Relaxed structures from a DFT study of these cases:
- bis(ethylbenzene)molybdenum adsorbed on a full inhibitor layer of pyridine (bound by pyridine → C5H4N* + ½ H2; 4.5 per nm²) on bare TiN(100)
- the reaction Mo(PhEt)2 → C16H19Mo* + H* (by C-H scission, on the surface's metal atoms; Mo(PhEt)2 = bis(ethylbenzene)molybdenum) at a full inhibitor layer of pyridine (bound by pyridine → C5H4N* + ½ H2; 4.5 per nm²) on bare TiN(100)
- the reaction [C5H4N]* + Mo(PhEt)2 → [C5H4N]Mo(PhEt)* + PhEt (Mo(PhEt)2 = bis(ethylbenzene)molybdenum) at a full inhibitor layer of pyridine (bound by pyridine → C5H4N* + ½ H2; 4.5 per nm²) on bare TiN(100)
- the reaction Mo(PhEt)2 → Mo(PhEt)* + PhEt* (Mo(PhEt)2 = bis(ethylbenzene)molybdenum) at a full inhibitor layer of pyridine (bound by pyridine → C5H4N* + ½ H2; 4.5 per nm²) on bare TiN(100)
- bis(ethylbenzene)molybdenum adsorbed on a full inhibitor layer of pyridine (bound by pyridine → C5H4N* + ½ H2; 4.5 per nm²), less one molecule per cell, on bare TiN(100)
- the reaction Mo(PhEt)2 → C16H19Mo* + H* (by C-H scission, on the surface's metal atoms; Mo(PhEt)2 = bis(ethylbenzene)molybdenum) at a full inhibitor layer of pyridine (bound by pyridine → C5H4N* + ½ H2; 4.5 per nm²), less one molecule per cell, on bare TiN(100)
- the reaction [C5H4N]* + Mo(PhEt)2 → [C5H4N]Mo(PhEt)* + PhEt (Mo(PhEt)2 = bis(ethylbenzene)molybdenum) at a full inhibitor layer of pyridine (bound by pyridine → C5H4N* + ½ H2; 4.5 per nm²), less one molecule per cell, on bare TiN(100)
- the reaction Mo(PhEt)2 → Mo(PhEt)* + PhEt* (Mo(PhEt)2 = bis(ethylbenzene)molybdenum) at a full inhibitor layer of pyridine (bound by pyridine → C5H4N* + ½ H2; 4.5 per nm²), less one molecule per cell, on bare TiN(100)

They can include metastable forms and reference structures, such as a clean host or a free molecule. Learned potentials proposed many of the starting structures, and made any amorphous part.

A slab (C51H48MoN87Ti80), relaxed in r2SCAN+rVV10 with the first 80 atoms held:
267
Lattice="13.3585 0 0 0 13.3585 0 0 0 32.5" pbc="T T F"
N 0 0 6
N 6.679 0 6
Ti 4.676 0.668 6
Ti 11.355 0.668 6
N 2.672 1.336 6
N 9.351 1.336 6
Ti 0.668 2.004 6
Ti 7.347 2.004 6
N 5.343 2.672 6
N 12.023 2.672 6
Ti 3.34 3.34 6
Ti 10.019 3.34 6
N 1.336 4.008 6
N 8.015 4.008 6
Ti 6.011 4.676 6
Ti 12.691 4.676 6
N 4.008 5.343 6
N 10.687 5.343 6
Ti 2.004 6.011 6
Ti 8.683 6.011 6
N 0 6.679 6
N 6.679 6.679 6
Ti 4.676 7.347 6
Ti 11.355 7.347 6
N 2.672 8.015 6
N 9.351 8.015 6
Ti 0.668 8.683 6
Ti 7.347 8.683 6
N 5.343 9.351 6
N 12.023 9.351 6
Ti 3.34 10.019 6
Ti 10.019 10.019 6
N 1.336 10.687 6
N 8.015 10.687 6
Ti 6.011 11.355 6
Ti 12.691 11.355 6
N 4.008 12.023 6
N 10.687 12.023 6
Ti 2.004 12.691 6
Ti 8.683 12.691 6
Ti 0 0 8.112
Ti 6.679 0 8.112
N 4.676 0.668 8.112
N 11.355 0.668 8.112
Ti 2.672 1.336 8.112
Ti 9.351 1.336 8.112
N 0.668 2.004 8.112
N 7.347 2.004 8.112
Ti 5.343 2.672 8.112
Ti 12.023 2.672 8.112
N 3.34 3.34 8.112
N 10.019 3.34 8.112
Ti 1.336 4.008 8.112
Ti 8.015 4.008 8.112
N 6.011 4.676 8.112
N 12.691 4.676 8.112
Ti 4.008 5.343 8.112
Ti 10.687 5.343 8.112
N 2.004 6.011 8.112
N 8.683 6.011 8.112
Ti 0 6.679 8.112
Ti 6.679 6.679 8.112
N 4.676 7.347 8.112
N 11.355 7.347 8.112
Ti 2.672 8.015 8.112
Ti 9.351 8.015 8.112
N 0.668 8.683 8.112
N 7.347 8.683 8.112
Ti 5.343 9.351 8.112
Ti 12.023 9.351 8.112
N 3.34 10.019 8.112
N 10.019 10.019 8.112
Ti 1.336 10.687 8.112
Ti 8.015 10.687 8.112
N 6.011 11.355 8.112
N 12.691 11.355 8.112
Ti 4.008 12.023 8.112
Ti 10.687 12.023 8.112
N 2.004 12.691 8.112
N 8.683 12.691 8.112
N 6.684 -0.001 10.249
Ti 4.678 0.657 10.233
Ti 11.371 0.676 10.225
N 9.35 1.337 10.25
Ti 7.327 2.001 10.224
N 5.334 2.668 10.25
N 12.027 2.681 10.249
Ti 10.024 3.351 10.235
N 8.02 4.012 10.246
Ti 6.026 4.669 10.224
Ti 12.716 4.673 10.229
N 10.685 5.349 10.25
Ti 1.981 6.012 10.241
Ti 8.657 6.037 10.225
N 13.355 6.677 10.24
Ti 4.675 7.338 10.243
Ti 11.354 7.345 10.237
Ti 0.683 8.647 10.205
Ti 7.355 8.677 10.246
N 12.019 9.355 10.237
Ti 3.346 10.01 10.232
Ti 9.989 10.042 10.218
N 1.335 10.69 10.233
Ti 6.025 11.372 10.247
Ti 12.669 11.378 10.213
N 4.009 12.016 10.247
N 10.683 12.035 10.241
Ti 2.008 12.726 10.23
Ti 8.683 12.671 10.238
N 13.357 0.001 10.25
N 2.672 1.333 10.26
Ti 0.659 1.993 10.254
Ti 3.327 3.305 10.259
N 1.34 3.997 10.261
N 4.001 5.329 10.26
N 6.672 6.677 10.257
N 2.678 8.007 10.252
N 9.355 8.026 10.257
N 5.346 9.351 10.26
N 8.005 10.683 10.257
N 4.686 0.653 12.23
Ti 9.364 1.351 12.236
Ti 10.68 5.354 12.239
N 0.65 8.722 12.248
Ti 12.028 9.357 12.212
Ti 1.345 10.686 12.205
N 11.342 0.712 12.286
N 0.684 1.962 12.319
N 7.387 2.04 12.262
Ti 7.991 4.005 12.344
N 5.983 4.653 12.29
N 12.675 4.72 12.278
Ti 4.009 5.333 12.25
N 2.016 5.979 12.318
N 8.727 6.035 12.277
N 7.316 8.645 12.309
Ti 5.328 9.337 12.254
N 10.052 10.053 12.271
N 12.707 11.319 12.271
N 1.963 12.66 12.295
Ti 6.706 0.005 12.415
Ti 5.329 2.646 12.364
Ti 12.019 2.687 12.419
N 10.019 3.351 12.406
Ti 1.333 3.988 12.382
Ti 0 6.693 12.408
Ti 6.68 6.666 12.435
N 4.67 7.332 12.421
N 11.354 7.362 12.413
Ti 2.653 8.009 12.368
Ti 9.373 8.054 12.372
N 3.329 10.014 12.403
Ti 7.988 10.682 12.426
N 6.011 11.342 12.425
Ti 4.01 12.011 12.354
Ti 10.676 12.023 12.407
N 8.686 12.701 12.411
Ti 13.331 13.34 12.377
Ti 2.675 1.301 12.452
N 3.336 3.327 12.45
C 6.542 0.875 14.43
N 5.762 1.993 14.395
N 0.604 3.719 14.442
N 7.729 4.638 14.433
N 1.895 7.809 14.445
C 11.398 12.38 14.448
N 3.697 12.617 14.41
N 12.641 12.954 14.449
C 3.127 0.502 14.497
C 12.733 3.109 14.462
C 7.209 5.966 14.472
C 0.67 7.188 14.452
N 9.185 8.858 14.452
C 8.309 9.915 14.471
H 4.508 10.952 15.315
H 8.732 3.086 15.397
H 4.664 3.399 15.422
H 2.136 4.66 15.443
H 0.88 0.324 15.512
C 5.476 2.671 15.522
C 8.422 4.12 15.501
H 10.487 7.628 15.468
H 3.391 8.788 15.474
C 4.05 11.921 15.497
C 7.189 0.57 15.646
C 1.192 4.133 15.566
C 2.424 8.301 15.571
C 9.766 8.432 15.576
C 13.267 13.221 15.598
C 12.137 2.9 15.71
H 12.424 6.534 15.714
C 7.46 6.701 15.662
C 0.015 7.062 15.681
H 7.056 7.702 15.727
C 7.85 10.345 15.722
H 9.817 11.668 15.691
C 10.802 12.111 15.681
H 7.878 13.092 15.667
C 2.958 1.024 15.787
H 11.175 2.397 15.757
H 4.551 6.712 15.785
H 7.078 11.107 15.761
H 2.516 2.009 15.898
Mo 6.393 4.833 16.163
C 8.529 4.79 16.739
C 6.976 1.313 16.792
C 6.046 2.362 16.754
C 0.637 3.934 16.82
H 3.656 4.576 16.767
C 8.016 6.112 16.833
C 4.879 6.413 16.778
C 1.793 8.21 16.801
C 9.451 8.949 16.825
C 3.865 12.399 16.781
C 12.721 12.937 16.839
C 3.312 0.309 16.923
C 12.764 3.293 16.887
C 0.561 7.569 16.854
C 8.413 9.867 16.903
C 11.453 12.376 16.88
C 4.431 5.134 17.291
H 5.43 8.442 17.321
H 8.975 4.283 17.583
H 4.158 11.8 17.634
H 7.495 1.084 17.718
H 5.724 2.854 17.666
H 1.15 4.294 17.704
C 5.229 7.444 17.7
H 2.269 8.617 17.684
H 9.965 8.584 17.705
H 13.283 13.169 17.736
H 12.29 3.107 17.844
H 8.035 6.651 17.772
H 0.036 7.466 17.799
H 10.979 12.138 17.828
H 3.161 0.733 17.911
H 8.073 10.235 17.867
H 3.515 3.049 18.444
H 11.197 5.251 18.496
C 4.506 4.913 18.711
C 5.317 7.187 19.038
C 3.949 3.624 19.268
C 4.98 5.902 19.539
C 11.045 5.247 19.584
H 11.286 2.506 19.656
H 4.761 3.003 19.67
H 5.607 7.97 19.729
H 10.65 6.236 19.834
C 10.282 2.846 19.879
C 10 4.215 19.923
H 12.848 4.09 19.992
H 2.076 4.448 19.987
H 13.091 5.832 19.996
H 9.536 0.847 20.072
C 9.291 1.902 20.118
C 8.697 4.604 20.235
C 12.391 5.041 20.273
H 8.451 5.66 20.271
C 7.995 2.307 20.419
C 2.894 3.826 20.355
C 7.703 3.663 20.479
H 7.222 1.571 20.609
H 5.02 5.732 20.61
H 2.48 2.869 20.678
H 6.699 3.998 20.71
H 3.312 4.322 21.232
H 12.282 5.048 21.359

A slab (C43H38MoN87Ti80), relaxed in r2SCAN+rVV10 with the first 80 atoms held:
249
Lattice="13.3585 0 0 0 13.3585 0 0 0 32.5" pbc="T T F"
N 0 0 6
N 6.679 0 6
Ti 4.676 0.668 6
Ti 11.355 0.668 6
N 2.672 1.336 6
N 9.351 1.336 6
Ti 0.668 2.004 6
Ti 7.347 2.004 6
N 5.343 2.672 6
N 12.023 2.672 6
Ti 3.34 3.34 6
Ti 10.019 3.34 6
N 1.336 4.008 6
N 8.015 4.008 6
Ti 6.011 4.676 6
Ti 12.691 4.676 6
N 4.008 5.343 6
N 10.687 5.343 6
Ti 2.004 6.011 6
Ti 8.683 6.011 6
N 0 6.679 6
N 6.679 6.679 6
Ti 4.676 7.347 6
Ti 11.355 7.347 6
N 2.672 8.015 6
N 9.351 8.015 6
Ti 0.668 8.683 6
Ti 7.347 8.683 6
N 5.343 9.351 6
N 12.023 9.351 6
Ti 3.34 10.019 6
Ti 10.019 10.019 6
N 1.336 10.687 6
N 8.015 10.687 6
Ti 6.011 11.355 6
Ti 12.691 11.355 6
N 4.008 12.023 6
N 10.687 12.023 6
Ti 2.004 12.691 6
Ti 8.683 12.691 6
Ti 0 0 8.112
Ti 6.679 0 8.112
N 4.676 0.668 8.112
N 11.355 0.668 8.112
Ti 2.672 1.336 8.112
Ti 9.351 1.336 8.112
N 0.668 2.004 8.112
N 7.347 2.004 8.112
Ti 5.343 2.672 8.112
Ti 12.023 2.672 8.112
N 3.34 3.34 8.112
N 10.019 3.34 8.112
Ti 1.336 4.008 8.112
Ti 8.015 4.008 8.112
N 6.011 4.676 8.112
N 12.691 4.676 8.112
Ti 4.008 5.343 8.112
Ti 10.687 5.343 8.112
N 2.004 6.011 8.112
N 8.683 6.011 8.112
Ti 0 6.679 8.112
Ti 6.679 6.679 8.112
N 4.676 7.347 8.112
N 11.355 7.347 8.112
Ti 2.672 8.015 8.112
Ti 9.351 8.015 8.112
N 0.668 8.683 8.112
N 7.347 8.683 8.112
Ti 5.343 9.351 8.112
Ti 12.023 9.351 8.112
N 3.34 10.019 8.112
N 10.019 10.019 8.112
Ti 1.336 10.687 8.112
Ti 8.015 10.687 8.112
N 6.011 11.355 8.112
N 12.691 11.355 8.112
Ti 4.008 12.023 8.112
Ti 10.687 12.023 8.112
N 2.004 12.691 8.112
N 8.683 12.691 8.112
N 13.357 0.001 10.25
Ti 4.678 0.659 10.236
Ti 11.37 0.674 10.22
N 9.348 1.336 10.248
Ti 7.324 2 10.22
N 5.332 2.669 10.248
N 12.026 2.68 10.241
Ti 10.02 3.351 10.231
N 8.019 4.012 10.244
Ti 6.026 4.67 10.225
Ti 12.719 4.671 10.229
N 10.686 5.348 10.247
Ti 1.981 6.009 10.248
Ti 8.658 6.039 10.222
N 13.356 6.675 10.241
Ti 4.676 7.336 10.249
Ti 11.357 7.344 10.235
Ti 0.685 8.646 10.203
Ti 7.355 8.678 10.248
N 12.019 9.355 10.235
Ti 3.347 10.009 10.233
Ti 9.988 10.043 10.216
N 1.335 10.69 10.233
Ti 6.026 11.374 10.249
Ti 12.669 11.378 10.212
N 4.009 12.016 10.247
N 10.682 12.035 10.238
Ti 2.008 12.726 10.23
Ti 8.68 12.671 10.239
N 6.683 0 10.254
N 2.672 1.333 10.262
Ti 0.661 1.993 10.256
Ti 3.324 3.306 10.264
N 1.34 3.995 10.273
N 4.001 5.33 10.262
N 6.673 6.677 10.258
N 2.679 8.005 10.254
N 9.357 8.026 10.254
N 5.347 9.35 10.261
N 8.005 10.683 10.258
N 4.684 0.652 12.23
Ti 9.362 1.348 12.232
Ti 10.679 5.355 12.235
N 0.646 8.721 12.241
Ti 12.032 9.355 12.209
Ti 1.344 10.689 12.204
N 11.338 0.71 12.279
N 0.68 1.96 12.324
N 7.385 2.041 12.261
Ti 7.992 3.996 12.347
N 5.983 4.659 12.287
N 12.677 4.716 12.283
Ti 4.01 5.339 12.255
N 2.017 5.98 12.328
N 8.733 6.037 12.267
N 7.32 8.645 12.315
Ti 5.328 9.333 12.254
N 10.053 10.054 12.266
N 12.706 11.318 12.271
N 1.962 12.658 12.295
Ti 6.707 0.017 12.43
Ti 5.324 2.653 12.365
Ti 12.004 2.683 12.4
N 10.016 3.349 12.402
Ti 1.324 3.974 12.407
Ti 0.003 6.68 12.409
Ti 6.708 6.662 12.435
N 4.673 7.332 12.419
N 11.356 7.36 12.41
Ti 2.645 8.018 12.371
Ti 9.382 8.058 12.368
N 3.329 10.014 12.405
Ti 7.985 10.681 12.43
N 6.012 11.343 12.429
Ti 4.014 12.008 12.354
Ti 10.674 12.023 12.401
N 8.684 12.703 12.414
Ti 13.328 13.34 12.375
Ti 2.675 1.295 12.457
N 3.332 3.326 12.458
C 6.516 0.919 14.445
N 5.729 2.023 14.381
C 12.643 3.076 14.448
N 7.726 4.604 14.412
N 1.846 7.869 14.443
N 9.22 8.863 14.445
C 11.384 12.39 14.441
N 3.705 12.606 14.411
N 12.63 12.955 14.445
C 3.119 0.482 14.502
N 0.526 3.658 14.501
C 7.297 5.938 14.481
C 0.659 7.18 14.453
C 8.328 9.907 14.475
H 5.056 7.437 14.986
H 3.537 5.482 15.163
H 4.536 10.947 15.309
H 8.463 2.919 15.4
H 4.467 3.315 15.368
H 10.574 7.668 15.437
H 3.223 9.029 15.447
H 0.866 0.323 15.512
C 5.344 2.691 15.499
C 8.255 3.975 15.524
C 4.055 11.904 15.495
H 10.985 2.381 15.615
C 11.962 2.855 15.649
C 2.301 8.467 15.55
C 9.832 8.452 15.558
C 13.253 13.22 15.595
C 7.097 0.604 15.698
C 1.055 4.001 15.679
H 2.025 4.479 15.65
H 12.45 6.445 15.716
C 7.601 6.64 15.7
C -0.001 7.04 15.678
C 7.877 10.324 15.734
H 9.789 11.704 15.678
C 10.78 12.132 15.672
C 2.922 0.985 15.795
H 7.333 7.682 15.778
H 7.093 11.073 15.785
H 7.78 13.122 15.755
H 2.463 1.961 15.911
C 4.973 6.932 15.942
C 4.166 5.778 15.996
Mo 6.295 4.913 16.172
C 6.802 1.329 16.834
C 5.857 2.37 16.759
C 8.467 4.614 16.756
C 0.481 7.64 16.836
C 1.646 8.393 16.768
C 9.523 8.96 16.812
C 3.84 12.362 16.781
C 12.705 12.937 16.835
C 3.263 0.261 16.928
C 12.517 3.202 16.873
C 0.417 3.791 16.89
C 8.088 5.985 16.857
C 8.464 9.852 16.906
C 11.432 12.386 16.873
H 5.207 8.784 17.143
C 4.306 5.026 17.185
C 5.185 7.7 17.175
H 3.75 4.104 17.333
H 8.889 4.063 17.584
H 2.056 8.898 17.633
H 4.13 11.759 17.632
H 5.415 2.758 17.664
H 10.059 8.61 17.685
H 13.267 13.162 17.733
H 7.244 1.069 17.791
H 11.981 3.016 17.799
H 0.897 4.101 17.811
H 8.19 6.528 17.788
H 13.308 7.532 17.776
H 10.953 12.154 17.819
H 3.085 0.672 17.918
H 8.125 10.207 17.875
C 5.217 5.52 18.188
C 5.305 6.985 18.301
H 5.417 7.443 19.279
H 5.006 3.722 19.356
H 7.444 4.197 19.37
C 5.359 4.75 19.483
C 6.776 4.733 20.045
H 4.687 5.197 20.229
H 7.163 5.748 20.155
H 6.811 4.253 21.025
